Relaxed crystal structures

HfRuGe (Pnma), no spin, relaxed in r2SCAN:
{"group": "Pnma", "cell": {"a": 6.435, "b": 4.136, "c": 7.407}, "sites": [["Hf", "4c", 0.0084, 0.25, 0.1958], ["Ru", "4c", 0.16, 0.25, 0.5582], ["Ge", "4c", 0.2774, 0.25, 0.8835]]}

NbRuGe (Pnma), no spin, relaxed in r2SCAN:
{"group": "Pnma", "cell": {"a": 6.357, "b": 3.958, "c": 7.378}, "sites": [["Nb", "4c", 0.0214, 0.25, 0.1914], ["Ru", "4c", 0.1478, 0.25, 0.5619], ["Ge", "4c", 0.2634, 0.25, 0.8811]]}

HfMoGe (Pnma), no spin, relaxed in r2SCAN:
{"group": "Pnma", "cell": {"a": 6.972, "b": 3.535, "c": 8.312}, "sites": [["Hf", "4c", 0.0492, 0.25, 0.1669], ["Mo", "4c", 0.1316, 0.25, 0.5619], ["Ge", "4c", 0.2515, 0.25, 0.8618]]}
